Relaxed structures from a DFT study of these cases:
- WCl5 adsorbed on a full inhibitor layer of bis(dimethylamino)dimethylsilane (bound by SiMe2(NMe2)2 → SiC4H12N* + C2H6N*; 1.1 per nm²) on bare TiN(100)
- the reaction [C2H6N]* + WCl5 → Cl* + [C2H6N]WCl4* at a full inhibitor layer of bis(dimethylamino)dimethylsilane (bound by SiMe2(NMe2)2 → SiC4H12N* + C2H6N*; 1.1 per nm²) on bare TiN(100)
- the reaction WCl5 → WCl4* + Cl* at a full inhibitor layer of bis(dimethylamino)dimethylsilane (bound by SiMe2(NMe2)2 → SiC4H12N* + C2H6N*; 1.1 per nm²) on bare TiN(100)
- WCl5 adsorbed on a full inhibitor layer of bis(dimethylamino)dimethylsilane (bound by SiMe2(NMe2)2 → SiC4H12N* + C2H6N*; 1.1 per nm²), less one molecule per cell, on bare TiN(100)
- the reaction WCl5 → WCl4* + Cl* at a full inhibitor layer of bis(dimethylamino)dimethylsilane (bound by SiMe2(NMe2)2 → SiC4H12N* + C2H6N*; 1.1 per nm²), less one molecule per cell, on bare TiN(100)

They can include metastable forms and reference structures, such as a clean host or a free molecule. Learned potentials proposed many of the starting structures, and made any amorphous part.

A slab (C12Cl5H36N84Si2Ti80W, net moment 2.7 μB), relaxed in r2SCAN+rVV10 with the first 80 atoms held:
220
Lattice="13.3585 0 0 0 13.3585 0 0 0 25" pbc="T T F"
N 0 0 6
N 6.679 0 6
Ti 4.676 0.668 6
Ti 11.355 0.668 6
N 2.672 1.336 6
N 9.351 1.336 6
Ti 0.668 2.004 6
Ti 7.347 2.004 6
N 5.343 2.672 6
N 12.023 2.672 6
Ti 3.34 3.34 6
Ti 10.019 3.34 6
N 1.336 4.008 6
N 8.015 4.008 6
Ti 6.011 4.676 6
Ti 12.691 4.676 6
N 4.008 5.343 6
N 10.687 5.343 6
Ti 2.004 6.011 6
Ti 8.683 6.011 6
N 0 6.679 6
N 6.679 6.679 6
Ti 4.676 7.347 6
Ti 11.355 7.347 6
N 2.672 8.015 6
N 9.351 8.015 6
Ti 0.668 8.683 6
Ti 7.347 8.683 6
N 5.343 9.351 6
N 12.023 9.351 6
Ti 3.34 10.019 6
Ti 10.019 10.019 6
N 1.336 10.687 6
N 8.015 10.687 6
Ti 6.011 11.355 6
Ti 12.691 11.355 6
N 4.008 12.023 6
N 10.687 12.023 6
Ti 2.004 12.691 6
Ti 8.683 12.691 6
Ti 0 0 8.112
Ti 6.679 0 8.112
N 4.676 0.668 8.112
N 11.355 0.668 8.112
Ti 2.672 1.336 8.112
Ti 9.351 1.336 8.112
N 0.668 2.004 8.112
N 7.347 2.004 8.112
Ti 5.343 2.672 8.112
Ti 12.023 2.672 8.112
N 3.34 3.34 8.112
N 10.019 3.34 8.112
Ti 1.336 4.008 8.112
Ti 8.015 4.008 8.112
N 6.011 4.676 8.112
N 12.691 4.676 8.112
Ti 4.008 5.343 8.112
Ti 10.687 5.343 8.112
N 2.004 6.011 8.112
N 8.683 6.011 8.112
Ti 0 6.679 8.112
Ti 6.679 6.679 8.112
N 4.676 7.347 8.112
N 11.355 7.347 8.112
Ti 2.672 8.015 8.112
Ti 9.351 8.015 8.112
N 0.668 8.683 8.112
N 7.347 8.683 8.112
Ti 5.343 9.351 8.112
Ti 12.023 9.351 8.112
N 3.34 10.019 8.112
N 10.019 10.019 8.112
Ti 1.336 10.687 8.112
Ti 8.015 10.687 8.112
N 6.011 11.355 8.112
N 12.691 11.355 8.112
Ti 4.008 12.023 8.112
Ti 10.687 12.023 8.112
N 2.004 12.691 8.112
N 8.683 12.691 8.112
N 0.002 0.001 10.248
Ti 11.395 0.655 10.205
N 2.679 1.335 10.239
N 9.364 1.338 10.236
Ti 0.664 1.988 10.22
Ti 7.333 1.99 10.223
N 5.337 2.671 10.231
N 12.025 2.675 10.24
Ti 3.333 3.348 10.231
Ti 10.028 3.359 10.225
N 8.01 4.008 10.229
Ti 5.987 4.673 10.219
N 4.004 5.349 10.246
N 10.691 5.343 10.243
Ti 2.006 5.994 10.232
Ti 8.707 6.018 10.22
N 0.004 6.676 10.239
N 6.679 6.679 10.232
Ti 11.353 7.329 10.24
Ti 4.675 7.363 10.203
N 2.668 8.016 10.235
N 9.339 8.02 10.235
Ti 0.653 8.669 10.225
Ti 7.305 8.701 10.219
N 5.343 9.354 10.249
N 12.024 9.355 10.237
Ti 3.387 10.016 10.223
Ti 10.027 10.008 10.22
N 1.345 10.68 10.237
N 8.018 10.687 10.234
Ti 6.008 11.349 10.229
Ti 12.701 11.382 10.204
N 4.002 12.028 10.243
N 10.682 12.025 10.235
Ti 1.973 12.702 10.214
Ti 8.661 12.702 10.225
N 6.679 13.353 10.238
Ti 4.696 0.662 10.253
N 1.331 4.001 10.26
Ti 12.691 4.692 10.251
Ti 2.577 1.355 12.224
Ti 9.367 1.365 12.22
Ti 12.05 2.658 12.231
Ti 5.369 2.768 12.235
Ti 8.013 4.009 12.209
Ti 6.661 6.656 12.216
Ti 2.684 8.036 12.223
Ti 9.274 8.055 12.217
Ti 12.039 9.431 12.217
Ti 1.325 10.685 12.216
Ti 8.016 10.684 12.223
Ti 3.987 11.934 12.229
Ti 10.665 12.034 12.221
N 11.349 0.67 12.343
N 0.659 1.99 12.329
N 3.351 3.328 12.341
N 6.025 4.684 12.349
Ti 10.623 5.24 12.328
Ti 3.975 5.359 12.328
N 8.668 6.021 12.341
Ti 0.092 6.654 12.259
N 4.674 7.348 12.271
N 6.013 11.361 12.333
N 2.013 12.68 12.338
Ti 6.809 13.34 12.311
N 7.35 2.013 12.359
N 10.015 3.321 12.397
Ti 1.355 4.01 12.354
N 12.683 4.678 12.37
N 2.006 6.027 12.359
N 0.665 8.694 12.372
N 7.343 8.682 12.387
N 3.338 10.016 12.368
N 10.019 10.022 12.377
N 12.685 11.342 12.351
N 8.711 12.69 12.39
N 4.669 0.663 12.625
Ti 5.358 9.324 12.613
Ti 13.348 13.327 12.572
N 11.344 7.372 12.653
Si 4.955 0.67 14.349
Si 11.399 7.098 14.38
N 13.337 13.263 14.514
N 6.619 0.066 14.617
H 5.534 3.189 14.579
N 10.591 5.522 14.646
H 0.527 6.367 14.559
N 5.255 9.211 14.559
H 1.015 11.447 14.749
H 12.578 1.839 14.776
H 7.529 1.971 14.833
Cl 4.205 5.735 14.83
H 8.637 6.354 14.831
H 3.183 9.547 14.77
H 6.037 11.388 14.843
H 3.842 2.738 14.899
Cl 1.399 3.76 14.88
H 12.366 4.397 14.929
H 7.299 8.828 14.863
H 3.667 11.938 14.879
C 4.894 2.415 15.024
C 13.143 7.021 15.042
H 9.463 8.606 14.997
H 8.601 0.581 15.09
H 8.736 4.608 15.071
H 0.215 8.024 15.1
H 7.762 11.717 15.075
H 2.72 0.049 15.152
H 10.849 3.51 15.186
H 11.016 9.388 15.232
C 3.721 12.971 15.244
C 12.669 0.897 15.323
C 7.589 0.972 15.257
C 11.36 4.468 15.331
C 9.249 5.561 15.255
C 10.492 8.431 15.325
C 0.291 12.082 15.277
C 6.748 12.101 15.254
C 6.356 8.794 15.41
C 4.046 9.246 15.367
H 12.756 11.463 15.476
H 11.655 0.575 15.62
H 6.202 7.773 15.791
H 3.836 8.267 15.817
H 5.177 2.375 16.081
H 13.112 6.62 16.061
H 13.237 1.124 16.235
H 4.149 9.963 16.197
H 0.738 12.334 16.248
H 7.424 1.03 16.338
H 9.312 5.696 16.34
H 6.446 9.448 16.292
H 6.61 12.175 16.339
H 3.96 12.923 16.31
H 11.429 4.656 16.409
H 10.454 8.175 16.388
W 3.271 4.212 16.494
Cl 2.629 2.245 17.592
Cl 2.021 5.804 17.575
Cl 5.247 4.468 17.741

A slab (C12H36N84Si2Ti80), relaxed in r2SCAN+rVV10 with the first 80 atoms held:
214
Lattice="13.3585 0 0 0 13.3585 0 0 0 25" pbc="T T F"
N 0 0 6
N 6.679 0 6
Ti 4.676 0.668 6
Ti 11.355 0.668 6
N 2.672 1.336 6
N 9.351 1.336 6
Ti 0.668 2.004 6
Ti 7.347 2.004 6
N 5.343 2.672 6
N 12.023 2.672 6
Ti 3.34 3.34 6
Ti 10.019 3.34 6
N 1.336 4.008 6
N 8.015 4.008 6
Ti 6.011 4.676 6
Ti 12.691 4.676 6
N 4.008 5.343 6
N 10.687 5.343 6
Ti 2.004 6.011 6
Ti 8.683 6.011 6
N 0 6.679 6
N 6.679 6.679 6
Ti 4.676 7.347 6
Ti 11.355 7.347 6
N 2.672 8.015 6
N 9.351 8.015 6
Ti 0.668 8.683 6
Ti 7.347 8.683 6
N 5.343 9.351 6
N 12.023 9.351 6
Ti 3.34 10.019 6
Ti 10.019 10.019 6
N 1.336 10.687 6
N 8.015 10.687 6
Ti 6.011 11.355 6
Ti 12.691 11.355 6
N 4.008 12.023 6
N 10.687 12.023 6
Ti 2.004 12.691 6
Ti 8.683 12.691 6
Ti 0 0 8.112
Ti 6.679 0 8.112
N 4.676 0.668 8.112
N 11.355 0.668 8.112
Ti 2.672 1.336 8.112
Ti 9.351 1.336 8.112
N 0.668 2.004 8.112
N 7.347 2.004 8.112
Ti 5.343 2.672 8.112
Ti 12.023 2.672 8.112
N 3.34 3.34 8.112
N 10.019 3.34 8.112
Ti 1.336 4.008 8.112
Ti 8.015 4.008 8.112
N 6.011 4.676 8.112
N 12.691 4.676 8.112
Ti 4.008 5.343 8.112
Ti 10.687 5.343 8.112
N 2.004 6.011 8.112
N 8.683 6.011 8.112
Ti 0 6.679 8.112
Ti 6.679 6.679 8.112
N 4.676 7.347 8.112
N 11.355 7.347 8.112
Ti 2.672 8.015 8.112
Ti 9.351 8.015 8.112
N 0.668 8.683 8.112
N 7.347 8.683 8.112
Ti 5.343 9.351 8.112
Ti 12.023 9.351 8.112
N 3.34 10.019 8.112
N 10.019 10.019 8.112
Ti 1.336 10.687 8.112
Ti 8.015 10.687 8.112
N 6.011 11.355 8.112
N 12.691 11.355 8.112
Ti 4.008 12.023 8.112
Ti 10.687 12.023 8.112
N 2.004 12.691 8.112
N 8.683 12.691 8.112
Ti 4.692 0.66 10.227
Ti 11.388 0.658 10.207
N 2.676 1.332 10.238
N 9.36 1.338 10.236
Ti 0.658 1.973 10.215
Ti 7.329 1.991 10.228
N 5.341 2.669 10.233
N 12.023 2.673 10.236
Ti 3.345 3.326 10.219
Ti 10.023 3.356 10.229
N 1.331 4.002 10.238
N 8.013 4.008 10.231
Ti 6.007 4.671 10.218
Ti 12.671 4.695 10.239
N 4.006 5.35 10.233
N 10.687 5.345 10.24
Ti 1.999 6.018 10.223
Ti 8.712 6.017 10.229
N -0.001 6.679 10.233
N 6.681 6.679 10.236
Ti 11.356 7.332 10.212
Ti 4.679 7.373 10.199
N 2.671 8.02 10.231
N 9.344 8.019 10.237
Ti 0.656 8.674 10.224
Ti 7.316 8.697 10.223
N 12.025 9.357 10.239
Ti 3.379 10.014 10.224
Ti 10.026 10.008 10.22
N 1.344 10.683 10.235
N 8.018 10.687 10.235
Ti 6.008 11.352 10.23
Ti 12.7 11.385 10.208
N 4.003 12.025 10.24
N 10.681 12.026 10.238
Ti 1.982 12.703 10.214
Ti 8.661 12.7 10.226
N 6.677 13.354 10.24
N 0.001 0 10.253
N 5.345 9.354 10.256
Ti 2.581 1.365 12.223
Ti 9.363 1.366 12.22
Ti 12.049 2.655 12.225
Ti 5.36 2.769 12.23
Ti 1.344 4.012 12.216
Ti 8.009 4.008 12.215
Ti 3.98 5.351 12.219
Ti 0.101 6.656 12.24
Ti 6.668 6.656 12.221
Ti 2.683 8.037 12.225
Ti 9.271 8.055 12.223
Ti 12.045 9.435 12.218
Ti 1.328 10.685 12.212
Ti 8.018 10.685 12.223
Ti 3.98 11.931 12.231
Ti 10.666 12.035 12.224
N 11.347 0.671 12.347
Ti 10.638 5.232 12.317
N 4.67 7.325 12.318
N 6.011 11.363 12.349
N 2.016 12.682 12.338
Ti 6.803 13.341 12.309
N 0.668 2.011 12.372
N 7.344 2.013 12.368
N 3.334 3.337 12.382
N 10.018 3.321 12.403
N 6.005 4.685 12.398
N 12.698 4.678 12.38
N 2.015 6.017 12.398
N 8.677 6.02 12.367
N 0.665 8.691 12.382
N 7.351 8.678 12.386
N 3.332 10.02 12.362
N 10.021 10.02 12.385
N 12.683 11.344 12.359
N 8.707 12.694 12.394
Ti 5.36 9.331 12.519
Ti 0 13.328 12.525
N 4.656 0.677 12.669
N 11.361 7.375 12.699
Si 4.901 0.563 14.381
Si 11.371 7.096 14.402
N 5.219 9.156 14.52
N 0.006 13.286 14.516
N 6.603 0.058 14.646
H 3.124 9.074 14.643
N 10.687 5.459 14.672
H 0.501 6.498 14.674
H 12.841 1.925 14.797
H 5.196 3.057 14.835
H 0.85 11.383 14.785
H 3.887 11.627 14.772
H 7.376 2.018 14.855
H 12.534 4.451 14.864
H 8.68 6.113 14.858
H 6.155 11.35 14.859
H 9.299 8.411 14.991
H 7.268 9.221 14.95
H 8.555 0.715 15.07
H 11.095 3.459 15.15
H 8.933 4.381 15.099
H 3.944 7.542 15.06
C 4.013 8.648 15.124
H 7.867 11.788 15.053
H 2.738 12.948 15.074
H 3.584 2.48 15.224
C 13.096 7.128 15.152
H 0.123 8.15 15.152
C 3.785 12.646 15.173
C 7.519 1.022 15.267
C 12.709 0.952 15.281
C 4.642 2.206 15.252
C 11.54 4.447 15.307
C 9.356 5.377 15.286
H 6.516 7.658 15.305
C 10.332 8.333 15.348
C 6.351 8.758 15.317
H 10.767 9.333 15.267
C 0.135 12.066 15.264
C 6.834 12.1 15.259
H 11.618 0.783 15.391
H 12.54 11.51 15.358
H 13.039 6.784 16.19
H 3.95 8.903 16.194
H 4.023 12.562 16.239
H 13.126 1.035 16.298
H 4.946 2.12 16.3
H 0.504 12.252 16.285
H 7.383 1.054 16.357
H 11.624 4.611 16.39
H 9.409 5.519 16.374
H 10.285 8.065 16.408
H 6.226 9.039 16.376
H 6.715 12.146 16.351

A slab (C12Cl5H36N84Si2Ti80W, net moment 2.9 μB), relaxed in r2SCAN+rVV10 with the first 80 atoms held:
220
Lattice="13.3585 0 0 0 13.3585 0 0 0 25" pbc="T T F"
N 0 0 6
N 6.679 0 6
Ti 4.676 0.668 6
Ti 11.355 0.668 6
N 2.672 1.336 6
N 9.351 1.336 6
Ti 0.668 2.004 6
Ti 7.347 2.004 6
N 5.343 2.672 6
N 12.023 2.672 6
Ti 3.34 3.34 6
Ti 10.019 3.34 6
N 1.336 4.008 6
N 8.015 4.008 6
Ti 6.011 4.676 6
Ti 12.691 4.676 6
N 4.008 5.343 6
N 10.687 5.343 6
Ti 2.004 6.011 6
Ti 8.683 6.011 6
N 0 6.679 6
N 6.679 6.679 6
Ti 4.676 7.347 6
Ti 11.355 7.347 6
N 2.672 8.015 6
N 9.351 8.015 6
Ti 0.668 8.683 6
Ti 7.347 8.683 6
N 5.343 9.351 6
N 12.023 9.351 6
Ti 3.34 10.019 6
Ti 10.019 10.019 6
N 1.336 10.687 6
N 8.015 10.687 6
Ti 6.011 11.355 6
Ti 12.691 11.355 6
N 4.008 12.023 6
N 10.687 12.023 6
Ti 2.004 12.691 6
Ti 8.683 12.691 6
Ti 0 0 8.112
Ti 6.679 0 8.112
N 4.676 0.668 8.112
N 11.355 0.668 8.112
Ti 2.672 1.336 8.112
Ti 9.351 1.336 8.112
N 0.668 2.004 8.112
N 7.347 2.004 8.112
Ti 5.343 2.672 8.112
Ti 12.023 2.672 8.112
N 3.34 3.34 8.112
N 10.019 3.34 8.112
Ti 1.336 4.008 8.112
Ti 8.015 4.008 8.112
N 6.011 4.676 8.112
N 12.691 4.676 8.112
Ti 4.008 5.343 8.112
Ti 10.687 5.343 8.112
N 2.004 6.011 8.112
N 8.683 6.011 8.112
Ti 0 6.679 8.112
Ti 6.679 6.679 8.112
N 4.676 7.347 8.112
N 11.355 7.347 8.112
Ti 2.672 8.015 8.112
Ti 9.351 8.015 8.112
N 0.668 8.683 8.112
N 7.347 8.683 8.112
Ti 5.343 9.351 8.112
Ti 12.023 9.351 8.112
N 3.34 10.019 8.112
N 10.019 10.019 8.112
Ti 1.336 10.687 8.112
Ti 8.015 10.687 8.112
N 6.011 11.355 8.112
N 12.691 11.355 8.112
Ti 4.008 12.023 8.112
Ti 10.687 12.023 8.112
N 2.004 12.691 8.112
N 8.683 12.691 8.112
N 0.002 0.004 10.248
Ti 11.394 0.657 10.206
N 2.678 1.332 10.238
N 9.365 1.339 10.236
Ti 0.666 1.996 10.222
Ti 7.336 1.988 10.218
N 5.337 2.672 10.229
N 12.025 2.674 10.239
Ti 3.319 3.338 10.215
Ti 10.027 3.36 10.226
N 8.013 4.008 10.227
Ti 6.004 4.677 10.203
Ti 12.7 4.685 10.244
N 10.689 5.342 10.241
N 4.004 5.35 10.241
Ti 1.995 5.997 10.226
Ti 8.694 6.025 10.233
N 0 6.679 10.24
N 6.677 6.679 10.247
Ti 11.349 7.327 10.245
Ti 4.684 7.373 10.207
N 2.67 8.016 10.235
N 9.339 8.018 10.242
Ti 0.656 8.676 10.222
Ti 7.312 8.685 10.24
N 12.022 9.354 10.238
Ti 3.382 10.018 10.219
Ti 10.023 10.005 10.222
N 1.344 10.683 10.234
N 8.018 10.684 10.239
Ti 6.012 11.348 10.23
Ti 12.7 11.381 10.206
N 4.004 12.027 10.242
N 10.682 12.025 10.236
Ti 1.974 12.704 10.215
Ti 8.662 12.702 10.223
N 6.679 13.352 10.237
Ti 4.697 0.659 10.25
N 1.332 4.003 10.266
N 5.346 9.354 10.258
Ti 2.583 1.364 12.224
Ti 9.368 1.364 12.22
Ti 12.055 2.656 12.231
Ti 5.361 2.758 12.224
Ti 8.009 4.005 12.211
Ti 3.978 5.35 12.246
Ti 0.096 6.657 12.249
Ti 2.686 8.044 12.224
Ti 9.268 8.051 12.239
Ti 12.042 9.431 12.218
Ti 1.324 10.688 12.212
Ti 8.017 10.689 12.228
Ti 3.988 11.939 12.232
Ti 10.668 12.035 12.221
N 11.351 0.671 12.345
N 0.663 1.993 12.335
N 7.349 2.016 12.348
N 3.356 3.331 12.315
N 6.008 4.66 12.288
Ti 10.631 5.234 12.323
Ti 6.644 6.639 12.285
N 4.658 7.341 12.298
N 3.333 10.025 12.345
N 6.015 11.363 12.341
N 2.017 12.681 12.333
Ti 6.804 13.354 12.314
N 10.018 3.319 12.39
Ti 1.356 4.014 12.426
N 12.689 4.68 12.354
N 2.018 6.034 12.357
N 8.669 6.012 12.355
N 0.667 8.694 12.373
N 7.345 8.685 12.412
N 10.021 10.024 12.375
N 12.685 11.345 12.352
N 8.709 12.693 12.388
N 4.665 0.67 12.628
Ti 5.366 9.327 12.573
Ti 13.353 13.326 12.56
N 11.355 7.365 12.651
Si 4.933 0.664 14.364
Si 11.32 7.097 14.382
N 5.189 9.246 14.547
N 13.351 13.261 14.509
N 6.633 0.143 14.608
N 10.652 5.453 14.613
H 3.084 9.28 14.59
H 5.334 3.171 14.652
H 0.429 6.494 14.725
H 12.834 1.907 14.805
Cl 1.534 3.971 14.813
H 8.633 6.096 14.822
H 9.179 8.381 14.808
H 0.928 11.393 14.76
H 6.137 11.466 14.832
H 3.842 11.775 14.813
H 7.416 2.105 14.855
H 12.517 4.462 14.888
Cl 5.758 5.785 14.927
H 8.594 0.785 15.026
H 8.895 4.362 15.034
C 4.75 2.355 15.104
H 3.709 2.69 15.106
H 11.066 3.459 15.11
C 13.024 7.167 15.143
H 0.061 8.186 15.121
H 7.209 9.48 15.062
H 7.856 11.85 15.053
H 2.752 13.144 15.105
C 7.562 1.098 15.236
C 9.319 5.356 15.227
C 10.191 8.318 15.232
C 3.926 8.891 15.173
H 10.609 9.328 15.198
C 6.83 12.193 15.242
C 3.789 12.805 15.197
C 12.724 0.937 15.298
C 11.504 4.45 15.277
H 3.815 7.802 15.281
C 0.207 12.053 15.264
H 12.639 11.467 15.406
H 11.649 0.746 15.465
C 6.259 9.155 15.49
H 6.447 8.094 15.816
H 5.102 2.333 16.141
H 12.947 6.858 16.191
H 3.845 9.312 16.184
H 13.2 1.038 16.283
H 7.433 1.115 16.323
H 9.389 5.467 16.315
H 10.05 8.037 16.281
H 0.616 12.265 16.261
H 6.697 12.252 16.329
H 4.032 12.735 16.262
H 11.538 4.618 16.36
H 6.066 9.717 16.413
W 6.562 6.295 17.152
Cl 7.122 4.108 17.583
Cl 4.534 6.943 17.96
Cl 8.18 7.396 18.379

A slab (C12Cl5H36N84Si2Ti80W, net moment 2.9 μB), relaxed in r2SCAN+rVV10 with the first 80 atoms held:
220
Lattice="13.3585 0 0 0 13.3585 0 0 0 25" pbc="T T F"
N 0 0 6
N 6.679 0 6
Ti 4.676 0.668 6
Ti 11.355 0.668 6
N 2.672 1.336 6
N 9.351 1.336 6
Ti 0.668 2.004 6
Ti 7.347 2.004 6
N 5.343 2.672 6
N 12.023 2.672 6
Ti 3.34 3.34 6
Ti 10.019 3.34 6
N 1.336 4.008 6
N 8.015 4.008 6
Ti 6.011 4.676 6
Ti 12.691 4.676 6
N 4.008 5.343 6
N 10.687 5.343 6
Ti 2.004 6.011 6
Ti 8.683 6.011 6
N 0 6.679 6
N 6.679 6.679 6
Ti 4.676 7.347 6
Ti 11.355 7.347 6
N 2.672 8.015 6
N 9.351 8.015 6
Ti 0.668 8.683 6
Ti 7.347 8.683 6
N 5.343 9.351 6
N 12.023 9.351 6
Ti 3.34 10.019 6
Ti 10.019 10.019 6
N 1.336 10.687 6
N 8.015 10.687 6
Ti 6.011 11.355 6
Ti 12.691 11.355 6
N 4.008 12.023 6
N 10.687 12.023 6
Ti 2.004 12.691 6
Ti 8.683 12.691 6
Ti 0 0 8.112
Ti 6.679 0 8.112
N 4.676 0.668 8.112
N 11.355 0.668 8.112
Ti 2.672 1.336 8.112
Ti 9.351 1.336 8.112
N 0.668 2.004 8.112
N 7.347 2.004 8.112
Ti 5.343 2.672 8.112
Ti 12.023 2.672 8.112
N 3.34 3.34 8.112
N 10.019 3.34 8.112
Ti 1.336 4.008 8.112
Ti 8.015 4.008 8.112
N 6.011 4.676 8.112
N 12.691 4.676 8.112
Ti 4.008 5.343 8.112
Ti 10.687 5.343 8.112
N 2.004 6.011 8.112
N 8.683 6.011 8.112
Ti 0 6.679 8.112
Ti 6.679 6.679 8.112
N 4.676 7.347 8.112
N 11.355 7.347 8.112
Ti 2.672 8.015 8.112
Ti 9.351 8.015 8.112
N 0.668 8.683 8.112
N 7.347 8.683 8.112
Ti 5.343 9.351 8.112
Ti 12.023 9.351 8.112
N 3.34 10.019 8.112
N 10.019 10.019 8.112
Ti 1.336 10.687 8.112
Ti 8.015 10.687 8.112
N 6.011 11.355 8.112
N 12.691 11.355 8.112
Ti 4.008 12.023 8.112
Ti 10.687 12.023 8.112
N 2.004 12.691 8.112
N 8.683 12.691 8.112
N 0.001 0.001 10.246
Ti 11.393 0.655 10.204
N 2.678 1.335 10.239
N 9.364 1.339 10.236
Ti 0.665 1.993 10.216
Ti 7.334 1.992 10.223
N 5.335 2.672 10.237
N 12.024 2.674 10.237
Ti 3.325 3.349 10.223
Ti 10.027 3.36 10.227
N 8.01 4.009 10.23
Ti 5.99 4.671 10.22
Ti 12.698 4.689 10.246
N 10.692 5.342 10.243
Ti 2.005 5.988 10.231
Ti 8.705 6.018 10.22
N 0.006 6.676 10.24
N 6.679 6.679 10.233
Ti 11.354 7.327 10.243
Ti 4.674 7.364 10.201
N 2.669 8.014 10.236
N 9.34 8.019 10.236
Ti 0.656 8.67 10.225
Ti 7.308 8.699 10.221
N 5.344 9.355 10.25
N 12.025 9.353 10.237
Ti 3.386 10.018 10.226
Ti 10.027 10.008 10.218
N 1.346 10.68 10.235
N 8.019 10.688 10.234
Ti 6.008 11.352 10.228
Ti 12.702 11.379 10.204
N 4.003 12.029 10.241
N 10.682 12.025 10.234
Ti 1.973 12.702 10.214
Ti 8.659 12.703 10.224
N 6.679 13.356 10.238
Ti 4.696 0.663 10.26
N 1.331 4.001 10.269
N 4.005 5.349 10.254
Ti 2.578 1.36 12.223
Ti 9.367 1.365 12.22
Ti 12.05 2.656 12.228
Ti 5.365 2.768 12.243
Ti 8.011 4.009 12.214
Ti 6.659 6.655 12.222
Ti 2.689 8.038 12.224
Ti 9.276 8.053 12.22
Ti 12.039 9.43 12.217
Ti 1.326 10.683 12.214
Ti 8.017 10.686 12.222
Ti 3.986 11.937 12.232
Ti 10.665 12.033 12.22
N 11.348 0.67 12.342
N 0.654 1.981 12.312
N 3.351 3.33 12.323
N 6.023 4.684 12.348
Ti 10.624 5.241 12.328
Ti 3.981 5.358 12.331
N 8.67 6.021 12.342
Ti 0.098 6.651 12.258
N 4.675 7.352 12.265
N 12.684 11.341 12.347
N 6.015 11.365 12.329
N 2.012 12.68 12.335
Ti 6.804 13.346 12.314
N 7.349 2.015 12.357
N 10.015 3.322 12.396
Ti 1.348 4 12.437
N 12.684 4.677 12.354
N 2.01 6.023 12.359
N 0.667 8.692 12.372
N 7.346 8.683 12.384
N 3.337 10.016 12.372
N 10.019 10.022 12.378
N 8.71 12.692 12.389
N 4.666 0.666 12.613
Ti 5.363 9.328 12.589
Ti 13.348 13.324 12.56
N 11.352 7.372 12.655
Si 4.925 0.655 14.349
Si 11.424 7.089 14.381
N 13.325 13.245 14.508
N 6.606 0.083 14.613
N 10.625 5.51 14.633
H 0.549 6.332 14.584
N 5.292 9.242 14.55
H 5.371 3.165 14.652
H 0.963 11.407 14.744
H 12.655 1.846 14.806
Cl 1.389 3.75 14.797
H 8.665 6.331 14.836
H 7.351 8.946 14.841
H 3.221 9.552 14.787
H 6.085 11.392 14.833
H 3.71 11.829 14.778
H 7.432 2.026 14.862
H 12.404 4.376 14.912
Cl 4.22 5.73 14.857
C 13.171 7.007 15.046
H 9.485 8.578 15.022
H 8.574 0.68 15.062
C 4.768 2.35 15.079
H 3.731 2.698 15.063
H 8.777 4.586 15.06
H 0.25 8.007 15.093
H 7.8 11.769 15.07
H 2.714 13.251 15.107
H 10.88 3.493 15.152
C 9.286 5.538 15.247
H 11.034 9.373 15.248
C 6.776 12.124 15.247
C 3.731 12.85 15.18
C 12.629 0.872 15.301
C 7.547 1.019 15.253
C 11.395 4.448 15.307
C 10.518 8.412 15.34
C 0.226 12.042 15.256
C 6.41 8.858 15.385
C 4.098 9.266 15.37
H 12.676 11.43 15.404
H 11.574 0.597 15.48
H 6.311 7.811 15.732
H 3.902 8.277 15.817
H 5.092 2.314 16.124
H 13.114 6.625 16.071
H 4.202 9.97 16.21
H 3.984 12.747 16.24
H 7.4 1.044 16.339
H 13.108 1.015 16.279
H 9.352 5.662 16.332
H 6.469 9.475 16.294
H 6.634 12.189 16.333
H 0.636 12.263 16.252
H 11.453 4.626 16.387
H 10.49 8.148 16.402
Cl 6.568 4.678 16.951
W 4.719 6.045 17.26
Cl 2.463 6.017 17.619
Cl 5.513 7.226 19.039
